Relaxed structures: P63/mmc Ru(0001) on R-3m Bi2Te2S(0001)

7 cells of Ru(0001) on 3 of Bi2Te2S(0001), with [1-540] along [10-10]; the film is strained by +3.3% and +3.3% in the plane and −1.5% along its normal. The learned potential PET-MAD placed the film on the substrate, for up to three pairs of terminations. DFT then relaxed up to 6 Å on each side of the interface, with the rest of the substrate held and the rest of the film rigid, and the same atoms of each slab alone.

The interface (Bi18Ru42S9Te18), relaxed in r2SCAN+rVV10:
87
Lattice="0 7.3771 0 -6.3888 -3.6886 0 0 0 53.76" pbc="T T F"
Te -6.383 -3.685 6.805
Te -4.253 0.003 6.805
Te -2.124 3.692 6.805
Bi -4.254 -2.454 8.577
Bi -6.384 1.235 8.577
Bi -2.124 1.235 8.577
S -6.384 -1.227 10.319
S -2.125 -1.227 10.319
S -4.254 2.462 10.319
Bi -4.259 0 12.043
Bi 0 0 12.043
Bi -2.13 3.689 12.043
Te -4.259 -2.459 13.82
Te -2.13 1.23 13.82
Te 0 4.918 13.82
Te -2.13 -1.23 17
Te -4.259 2.459 17
Te 0 2.459 17
Bi -4.259 0 18.777
Bi 0 0 18.777
Bi -2.13 3.689 18.777
S -4.259 -2.459 20.507
S -2.13 1.23 20.507
S 0 4.918 20.507
Bi -2.13 -1.23 22.237
Bi -4.259 2.459 22.237
Bi 0 2.459 22.237
Te -4.259 0 24.014
Te 0 0 24.014
Te -2.13 3.689 24.014
Te -4.259 -2.459 27.194
Te -2.13 1.23 27.194
Te 0 4.918 27.194
Bi -2.13 -1.23 28.971
Bi -4.259 2.459 28.971
Bi 0 2.459 28.971
S -4.254 -0.142 30.739
S -0.123 0.051 30.747
S -2.018 3.777 30.755
Bi -6.336 1.23 32.397
Bi -2.148 1.286 32.407
Bi -4.289 4.888 32.392
Te -2.129 -1.222 34.062
Te -0.001 2.463 34.4
Te -4.257 2.47 34.452
Ru -2.126 -1.224 36.648
Ru -4.863 -0.701 36.645
Ru -0.304 0.888 36.645
Ru -3.051 1.401 36.64
Ru -5.779 1.953 36.638
Ru -1.208 3.519 36.647
Ru -3.935 4.041 36.639
Ru -5.17 -2.274 38.645
Ru -6.082 0.353 38.646
Ru -1.512 1.936 38.646
Ru -4.256 2.464 38.635
Ru -3.348 -0.171 38.657
Ru -2.428 4.568 38.658
Ru -0.6 6.685 38.657
Ru -2.125 -1.226 40.738
Ru -4.867 -0.7 40.743
Ru -0.298 0.884 40.744
Ru -3.037 1.412 40.734
Ru -5.774 1.933 40.734
Ru -1.21 3.515 40.743
Ru -3.954 4.043 40.735
Ru -5.168 -2.279 42.843
Ru -3.342 -0.171 42.843
Ru -6.08 0.356 42.843
Ru -1.517 1.937 42.843
Ru -4.255 2.464 42.843
Ru -2.43 4.572 42.843
Ru -0.604 6.679 42.843
Ru -2.124 -1.224 44.96
Ru -4.862 -0.697 44.96
Ru -0.299 0.883 44.96
Ru -3.037 1.41 44.96
Ru -5.775 1.937 44.96
Ru -1.212 3.518 44.96
Ru -3.95 4.045 44.96
Ru -5.168 -2.279 46.974
Ru -3.342 -0.171 46.974
Ru -6.08 0.356 46.974
Ru -1.517 1.937 46.974
Ru -4.255 2.464 46.974
Ru -2.429 4.572 46.974
Ru -0.604 6.679 46.974

The strained slab of P63/mmc Ru(0001) alone (Ru42), relaxed in r2SCAN+rVV10:
42
Lattice="0 7.3771 0 -6.3888 -3.6886 0 0 0 24" pbc="T T F"
Ru -4.857 -0.697 6.852
Ru -0.293 0.884 6.852
Ru -3.032 1.41 6.852
Ru -5.77 1.937 6.852
Ru -1.206 3.518 6.852
Ru -3.944 4.045 6.852
Ru -2.119 6.153 6.852
Ru -5.164 -2.278 8.843
Ru -3.338 -0.17 8.843
Ru -6.077 0.357 8.843
Ru -1.513 1.937 8.843
Ru -4.251 2.464 8.843
Ru -2.426 4.572 8.843
Ru -0.6 6.68 8.843
Ru -4.857 -0.699 10.936
Ru -0.294 0.882 10.936
Ru -3.032 1.409 10.936
Ru -5.77 1.936 10.936
Ru -1.206 3.517 10.936
Ru -3.945 4.043 10.936
Ru -2.119 6.151 10.936
Ru -5.166 -2.282 13.039
Ru -3.34 -0.174 13.039
Ru -6.078 0.353 13.039
Ru -1.515 1.933 13.039
Ru -4.253 2.46 13.039
Ru -2.428 4.568 13.039
Ru -0.602 6.676 13.039
Ru -4.86 -0.701 15.156
Ru -0.297 0.88 15.156
Ru -3.035 1.407 15.156
Ru -5.773 1.934 15.156
Ru -1.209 3.515 15.156
Ru -3.947 4.042 15.156
Ru -2.122 6.149 15.156
Ru -5.165 -2.282 17.17
Ru -3.34 -0.174 17.17
Ru -6.078 0.353 17.17
Ru -1.515 1.934 17.17
Ru -4.253 2.461 17.17
Ru -2.427 4.568 17.17
Ru -0.602 6.676 17.17
